Relaxed surfaces of TbBr (R-3m)

Miller indices refer to the conventional cell with roughly a = 3.8 Å, c = 29.4 Å. A slab's termination, or an adsorbate's site, needn't be the most stable one. Unless it was free, the lattice is the bulk crystal's, which may come from another functional.

A (0001) slab (4 Br and 4 Tb atoms), relaxed in r2SCAN+rVV10:
8
Lattice="3.7752 0 0 -1.8876 3.2695 0 0 0 31.7954" pbc="T T F"
Br 0 0 7.69
Tb 1.888 1.09 9.608
Tb 0 2.18 12.373
Br 0 0 14.291
Br 0 2.18 17.504
Tb 0 0 19.422
Tb 1.888 1.09 22.187
Br 0 2.18 24.105

A (13-41) slab (26 Br and 26 Tb atoms), relaxed in r2SCAN+rVV10:
52
Lattice="11.3833 0 0 4.497 11.7414 0 0 0 26.7754" pbc="T T F"
Br 14.725 8.861 7.384
Br 12.613 5.099 7.465
Tb 5.447 2.923 7.826
Br 7.243 0.347 7.853
Br 10.398 8.513 8.415
Tb 3.49 6.321 8.64
Tb 8.968 11.437 8.561
Tb 2.427 2.889 9.165
Br 1.835 0.056 9.43
Tb 12.869 9.533 9.507
Br 7.385 3.595 9.739
Tb 11.537 6.143 10.009
Br 11.128 3.295 10.308
Br 5.402 6.868 10.559
Tb 6.672 0.878 10.765
Tb 4.838 4.017 11.25
Tb 9.779 9.463 11.267
Br 9.089 6.611 11.377
Br 14.833 10.019 11.404
Tb 3.486 0.827 11.926
Tb 14.094 7.177 12.014
Tb 1.604 3.917 12.543
Br 7.341 9.798 12.628
Br 8.577 1.418 12.759
Tb 12.438 10.309 13.208
Br 0.948 1.147 13.297
Br 6.679 4.541 13.479
Tb 11.069 7.119 13.568
Br 10.433 4.269 14.016
Br 4.783 7.631 14.147
Tb 6.023 1.771 14.232
Tb 4.141 4.86 14.849
Tb 9.413 10.251 14.762
Br 8.675 7.41 15.371
Br 14.419 10.817 15.398
Tb 2.789 1.671 15.526
Tb 13.728 7.966 15.508
Tb 12.339 4.809 16.011
Br 6.722 10.561 16.216
Br 7.882 2.392 16.467
Tb 11.97 11.286 16.767
Br 11.626 2.092 17.037
Br 5.792 5.632 17.345
Tb 10.638 7.896 17.268
Tb 5.2 2.798 17.61
Tb 8.634 11.107 18.136
Tb 3.156 5.991 18.214
Br 13.109 8.916 18.36
Tb 2.18 2.764 18.949
Br 11.767 5.34 18.922
Br 6.398 0.588 19.311
Br 8.782 8.567 19.391

A (10-14) slab (12 Br and 12 Tb atoms), relaxed in r2SCAN+rVV10:
24
Lattice="3.7752 0 0 0 10.739 0 0 0 32.4383" pbc="T T F"
Br 1.888 3.746 6.916
Tb 0 5.683 8.027
Br 0 8.384 8.769
Tb 1.888 3.704 9.892
Tb 1.888 7.068 10.718
Br 0 2.285 11.542
Br 1.888 9.729 11.871
Tb 0 5.014 12.819
Tb 0 8.409 13.668
Br 1.888 3.67 14.557
Br 0 0.308 14.885
Tb 1.888 6.32 15.783
Tb 1.888 9.728 16.655
Br 0 5 17.554
Br 1.888 1.639 17.881
Tb 0 7.639 18.77
Tb 0 0.295 19.62
Br 1.888 6.319 20.567
Br 0 3.024 20.896
Tb 1.888 8.979 21.721
Tb 1.888 1.605 22.547
Br 0 7.664 23.669
Tb 0 10.364 24.412
Br 1.888 1.562 25.522

A (1 2 -3 11) slab (20 Br and 20 Tb atoms), relaxed in r2SCAN+rVV10:
40
Lattice="9.9884 0 0 -3.5673 10.8099 0 0 0 27.1224" pbc="T T F"
Br 5.363 1.92 8.111
Tb 1.513 1.689 8.392
Br 6.903 5.757 8.532
Br 6.525 10.108 8.533
Br 2.169 4.451 8.716
Tb -0.749 4.319 9.117
Tb 8.013 1.158 9.375
Br 2.845 9.521 9.663
Tb 5.759 3.766 10.256
Tb 4.207 0.497 10.466
Br -0.739 8.851 10.928
Tb 2.139 3.092 11.442
Tb -2.88 10.798 11.498
Br 0.036 5.158 11.666
Br 5.711 8.302 12.042
Tb 8.588 2.65 12.307
Tb 3.598 10.306 12.448
Br 6.401 4.61 12.797
Br 2.164 7.801 13.075
Tb 4.981 2.055 13.43
Tb 0.013 9.723 13.692
Br 2.83 3.978 14.048
Br -1.407 7.168 14.326
Tb 1.396 1.472 14.674
Tb 6.395 9.128 14.816
Br -0.716 3.476 15.08
Br 4.959 6.62 15.457
Tb 7.874 0.98 15.625
Tb 2.855 8.686 15.68
Br 5.733 2.928 16.195
Tb 4.355 0.472 16.656
Tb -0.765 8.012 16.867
Br 2.15 2.258 17.46
Tb -3.019 10.62 17.748
Tb 5.744 7.459 18.006
Br 2.825 7.327 18.407
Br 8.458 1.671 18.59
Br -1.909 6.022 18.59
Tb 3.481 10.089 18.731
Br -0.369 9.858 19.011

A (13-44) slab (26 Br and 26 Tb atoms), relaxed in r2SCAN+rVV10:
52
Lattice="10.739 0 0 5.3087 12.534 0 0 0 26.9869" pbc="T T F"
Br 6.246 5.436 7.485
Br 10.495 5.999 7.804
Tb 6.945 0.788 8.122
Br 11.275 10.333 8.185
Br 7.555 9.296 8.411
Tb 9.039 12.193 8.596
Tb 8.442 4.405 8.934
Br 2.351 2.02 9.22
Tb 4.991 3.248 9.164
Tb 9.73 7.972 9.777
Tb 6.189 7.024 9.968
Br 3.623 5.702 10.063
Br 13.752 12.277 10.242
Br 9.782 3.28 11.069
Br 4.946 9.307 11.122
Tb 11.065 11.234 11.052
Tb 7.658 10.475 11.241
Tb 7.109 2.073 11.528
Tb 3.701 1.268 11.904
Br 11.072 6.774 11.878
Tb 8.316 5.689 12.264
Br 1.032 0.148 12.388
Tb 4.995 4.655 12.502
Br 2.328 3.553 13.046
Br 12.441 10.121 13.242
Tb 6.324 8.142 13.523
Tb 9.724 8.94 13.464
Br 3.607 6.961 13.745
Br 8.411 0.996 13.941
Tb 11.052 12.428 14.485
Br 9.707 4.401 14.599
Tb 7.732 11.393 14.723
Tb 7.038 3.281 15.083
Br 4.976 10.309 15.109
Tb 3.63 2.475 15.458
Tb 8.389 6.608 15.746
Br 0.957 1.268 15.918
Tb 4.982 5.848 15.935
Br 11.101 7.776 15.865
Br 2.295 4.806 16.745
Br 12.424 11.381 16.924
Tb 9.858 10.058 17.019
Tb 6.318 9.11 17.21
Tb 5.748 1.3 17.823
Br 8.388 2.528 17.767
Tb 2.297 0.144 18.053
Tb 7.009 4.889 18.391
Br 8.493 7.786 18.576
Br 4.773 6.749 18.802
Tb 3.794 3.76 18.864
Br 5.552 11.084 19.183
Br 9.802 11.647 19.502

A (21-31) slab (18 Br and 18 Tb atoms, net moment 2 μB), relaxed in r2SCAN+rVV10:
36
Lattice="9.9884 0 0 2.1404 9.8231 0 0 0 26.7687" pbc="T T F"
Br 7.601 7.073 6.997
Br 2.898 6.152 7.812
Tb 9.939 6.155 8.255
Br 6.021 3.566 8.597
Tb 2.253 3.594 8.889
Tb 6.46 6.26 9.521
Tb 8.685 3.537 10.036
Br 10.708 8.256 9.968
Br 0.865 1.59 10.207
Tb 2.881 6.416 10.834
Br 7.088 8.361 11.208
Tb 4.936 3.665 11.364
Br 7.088 1.675 11.6
Tb 9.239 6.34 11.826
Tb 1.446 3.748 12.386
Br 3.581 8.468 12.65
Br 3.573 1.795 13.012
Tb 5.73 6.515 13.194
Tb 7.853 3.751 13.597
Br 10.003 8.464 13.767
Br 10.006 1.808 14.102
Tb 2.135 6.526 14.344
Tb 4.294 3.875 14.991
Br 6.445 8.57 15.2
Tb 8.607 6.592 15.377
Br 6.475 1.865 15.548
Tb 10.692 3.848 15.941
Br 2.721 8.662 16.553
Tb 4.847 6.663 16.721
Br 2.846 1.971 16.824
Tb 7.088 3.954 17.252
Tb 11.288 6.651 17.82
Br 7.51 6.626 18.174
Tb 3.608 4.07 18.545
Br 10.663 4.1 18.956
Br 5.95 3.114 19.766

A (12-32) slab (18 Br and 18 Tb atoms, net moment 2 μB), relaxed in r2SCAN+rVV10:
36
Lattice="9.9884 0 0 -4.2807 9.8489 0 0 0 25.9105" pbc="T T F"
Br 4.039 7.255 6.935
Br -0.684 6.148 7.581
Br 2.463 3.53 7.996
Tb 6.364 6.123 8.03
Tb -1.342 3.471 8.289
Br 7.255 1.296 9.307
Tb 2.899 6.062 9.306
Tb 5.117 3.284 9.419
Br -2.855 7.944 10.024
Tb -0.69 6.001 10.612
Br 3.531 1.192 10.684
Tb 1.37 3.205 10.74
Br 3.545 7.859 11.303
Tb 5.682 5.787 11.596
Tb 7.868 3.139 11.773
Br 0.003 1.116 12.099
Br 0.013 7.773 12.7
Tb 4.286 2.976 12.972
Tb 2.164 5.763 12.966
Br 6.44 0.978 13.198
Br 6.436 7.616 13.826
Tb -1.432 5.616 14.102
Tb 0.72 2.896 14.359
Br 2.886 0.85 14.595
Tb 5.04 5.532 15.153
Tb 7.126 2.733 15.309
Br 2.87 7.527 15.259
Br 9.274 0.751 15.905
Tb 1.283 5.395 16.473
Tb 3.515 2.629 16.611
Br -0.813 7.43 16.599
Tb -2.238 5.253 17.561
Tb 0.047 2.572 17.908
Br 3.93 5.141 17.914
Br 7.107 2.575 18.33
Br 2.373 1.397 18.956

A (12-35) slab (20 Br and 20 Tb atoms), relaxed in r2SCAN+rVV10 with the first 16 atoms held:
40
Lattice="9.9884 0 0 -0.7135 10.0282 0 0 0 26.4293" pbc="T T F"
Tb 0.713 1.842 11.318
Br 2.14 9.909 11.327
Tb 8.561 4.633 11.483
Br 6.421 6.595 11.474
Tb 7.135 1.588 12.528
Br 8.561 9.655 12.537
Tb 4.994 4.379 12.692
Br 2.854 6.341 12.683
Tb 3.567 1.335 13.737
Br 4.994 9.401 13.746
Tb 1.427 4.125 13.902
Br 9.275 6.087 13.892
Tb 0 1.081 14.946
Br 1.427 9.147 14.956
Tb 7.848 3.871 15.111
Br 5.708 5.833 15.102
Br 6.907 6.641 6.982
Br 2.143 5.411 7.459
Br 5.379 2.831 7.589
Tb 1.492 2.649 7.87
Tb 9.222 5.364 7.94
Br 0.083 0.383 8.649
Tb 7.999 2.407 9.048
Tb 5.773 5.175 9.18
Br 6.401 0.135 9.968
Tb 4.234 2.107 10.233
Br 0.022 6.897 10.16
Tb 2.134 4.823 10.424
Tb 6.428 0.891 16.005
Tb 4.327 3.607 16.196
Br 7.826 8.845 16.269
Br 2.161 5.579 16.461
Tb 2.788 0.538 17.25
Tb 0.562 3.306 17.381
Br 8.479 5.33 17.78
Tb 9.328 0.35 18.49
Tb 7.069 3.065 18.559
Br 3.182 2.883 18.84
Br 6.418 0.303 18.971
Br 0.941 9.101 19.447

A (12-38) slab (20 Br and 20 Tb atoms), relaxed in r2SCAN+rVV10 with the first 16 atoms held:
40
Lattice="9.9884 0 0 2.8538 10.3529 0 0 0 26.8528" pbc="T T F"
Br 9.275 9.647 11.204
Tb 4.281 1.244 11.424
Tb 2.14 3.996 11.914
Br 9.988 5.945 12.134
Br 5.708 9.254 12.376
Tb 0.713 0.85 12.596
Tb 8.561 3.603 13.085
Br 6.421 5.552 13.305
Br 12.129 8.86 13.547
Tb 7.135 0.457 13.767
Tb 4.994 3.209 14.257
Br 2.854 5.159 14.477
Br 8.561 8.467 14.719
Tb 3.567 0.064 14.939
Tb 1.427 2.816 15.428
Br 9.275 4.765 15.648
Br 10.468 6.542 7.7
Br 8.953 2.669 7.835
Br 5.706 5.233 8.004
Tb 5.048 2.447 8.096
Tb 2.799 5.154 8.485
Br 3.649 0.098 8.623
Tb 1.58 2.081 9.238
Tb 9.337 4.808 9.688
Br 2.835 10.072 9.885
Tb 7.802 1.636 10.375
Tb 5.699 4.309 10.884
Br 3.591 6.398 10.874
Br 4.97 8.015 15.979
Tb 2.863 10.103 15.969
Tb 7.894 2.423 16.478
Br 5.727 4.34 16.968
Tb 9.213 9.604 17.165
Tb 4.128 1.979 17.615
Br 2.059 3.962 18.229
Tb 5.762 9.258 18.368
Tb 0.659 1.613 18.757
Br 2.856 9.18 18.849
Br 6.743 1.391 19.018
Br 8.082 7.87 19.153

A (1 2 -3 14) slab (22 Br and 22 Tb atoms), relaxed in r2SCAN+rVV10 with the first 18 atoms held:
44
Lattice="9.9884 0 0 0 11.3833 0 0 0 28.3129" pbc="T T F"
Br 5.708 7.343 11.952
Br 6.421 3.529 12.099
Tb 4.994 1.041 12.548
Tb 3.567 9.205 12.568
Br 2.14 6.717 13.017
Br 2.854 2.903 13.165
Tb 1.427 0.415 13.614
Tb 0 8.579 13.634
Br 8.561 6.091 14.083
Br 9.275 2.277 14.23
Tb 6.421 7.953 14.699
Tb 7.848 11.172 14.679
Br 4.994 5.465 15.148
Br 5.708 1.651 15.296
Tb 4.281 10.546 15.745
Tb 2.854 7.327 15.765
Br 1.427 4.839 16.213
Br 2.14 1.025 16.361
Br 1.814 0.582 8.29
Tb 7.924 0.302 8.528
Br 6.477 9.308 8.543
Br 8.543 3.069 8.998
Br 3.348 4.42 9.02
Tb 5.657 2.898 9.467
Tb 4.416 11.101 9.549
Br 2.821 8.656 9.712
Tb 2.185 2.29 10.54
Tb 0.628 10.419 10.541
Br 9.25 7.921 10.845
Tb 7.102 9.841 11.535
Tb 8.557 1.544 11.615
Tb 9.279 6.824 16.698
Tb 0.746 9.91 16.778
Br 8.586 0.447 17.468
Tb 5.663 6.078 17.773
Tb 7.22 9.332 17.772
Br 5.027 11.096 18.601
Tb 2.191 5.47 18.846
Tb 3.432 8.65 18.764
Br 4.5 3.948 19.293
Br 9.294 5.299 19.315
Tb 9.913 8.066 19.785
Br 1.371 10.443 19.77
Br 6.034 7.786 20.023

A (10-10) slab (22 Br and 22 Tb atoms), relaxed in r2SCAN+rVV10:
44
Lattice="3.7752 0 0 0 29.4433 0 0 0 27.368" pbc="T T F"
Br 0 14.486 7.26
Tb 0 6.07 7.833
Br 1.888 24.091 8.437
Br 1.888 27.722 8.582
Tb 1.888 3.49 8.995
Tb 1.888 15.844 9.032
Br 0 8.147 9.688
Tb 0 25.979 9.722
Br 0 1.488 9.787
Tb 0 13.302 9.994
Br 1.888 18.03 10.768
Br 1.888 11.328 10.919
Tb 1.888 6.2 10.96
Tb 1.888 23.124 11.117
Br 0 27.774 11.928
Br 0 21.162 11.972
Tb 0 3.463 12.07
Tb 0 16.076 12.063
Br 1.888 8.204 13.098
Tb 1.888 25.861 13.105
Br 1.888 1.539 13.197
Tb 1.888 13.347 13.174
Tb 0 6.282 14.194
Br 0 18.09 14.171
Br 0 11.425 14.27
Tb 0 23.211 14.263
Tb 1.888 3.553 15.305
Tb 1.888 16.166 15.298
Br 1.888 21.298 15.44
Br 1.888 27.911 15.396
Tb 0 25.948 16.251
Br 0 8.301 16.449
Tb 0 13.428 16.408
Br 0 1.599 16.6
Tb 1.888 6.326 17.374
Br 1.888 18.141 17.581
Tb 1.888 23.093 17.646
Br 1.888 11.482 17.68
Tb 0 3.785 18.336
Tb 0 16.139 18.373
Br 0 21.35 18.786
Br 0 24.981 18.931
Tb 1.888 13.559 19.535
Br 1.888 5.143 20.108
